Relaxed structures from a DFT study of gaseous Si(OMe)2(OEt); name: ethoxodimethoxosilicon

They can include metastable forms and fragments. An ion may have rearranged or come apart. Learned potentials proposed many of the starting structures.

The neutral form of Si(OMe)2(OEt) (4 C, 11 H, 3 O and 1 Si atoms, doublet), relaxed in ωB97X-D3(BJ):
19
pbc="F F F"
Si 0.623 0.613 -0.109
C 2.467 -1.089 0.909
O 1.239 -0.872 0.229
H 2.628 -2.175 0.986
H 2.438 -0.658 1.923
H 3.315 -0.646 0.359
C -0.109 2.71 1.445
O 0.572 1.473 1.289
H -1.184 2.597 1.232
H 0.306 3.484 0.778
H 0.017 3.041 2.487
C -1.798 -1.753 -1.204
C -1.295 -0.421 -1.733
O -0.911 0.44 -0.66
H -2.648 -1.598 -0.522
H -2.131 -2.394 -2.036
H -1 -2.274 -0.654
H -2.084 0.1 -2.299
H -0.445 -0.576 -2.422

The cation of Si(OMe)2(OEt) (4 C, 11 H, 3 O and 1 Si atoms, charge +1, singlet), relaxed in ωB97X-D3(BJ):
19
pbc="F F F"
Si 0.392 0.407 0.166
C 2.628 -1.062 0.869
O 1.425 -0.765 0.109
H 2.48 -2.037 1.349
H 2.808 -0.282 1.621
H 3.461 -1.112 0.156
C -0.171 2.75 1.526
O 0.587 1.549 1.216
H -1.046 2.831 0.867
H 0.501 3.606 1.384
H -0.481 2.68 2.575
C -1.878 -1.726 -1.182
C -1.3 -0.495 -1.84
O -0.814 0.452 -0.823
H -2.706 -1.463 -0.507
H -2.273 -2.398 -1.959
H -1.108 -2.281 -0.621
H -2.051 0.073 -2.402
H -0.455 -0.729 -2.503

The anion of Si(OMe)2(OEt) (4 C, 11 H, 3 O and 1 Si atoms, charge -1, singlet), relaxed in ωB97X-D3(BJ):
19
pbc="F F F"
Si -0.423 1.038 -0.787
C -1.617 1.727 1.549
O -0.437 1.285 0.952
H -2.172 2.444 0.907
H -1.391 2.238 2.507
H -2.312 0.89 1.775
C 2.237 1.414 -0.541
O 1.229 0.491 -0.824
H 2.052 2.4 -1.021
H 3.208 1.036 -0.917
H 2.339 1.598 0.548
C 0.091 -2.589 -0.905
C -0.744 -1.599 -0.097
O -1.165 -0.514 -0.889
H -0.482 -2.958 -1.772
H 0.39 -3.456 -0.287
H 0.996 -2.083 -1.275
H -1.642 -2.115 0.304
H -0.159 -1.246 0.773
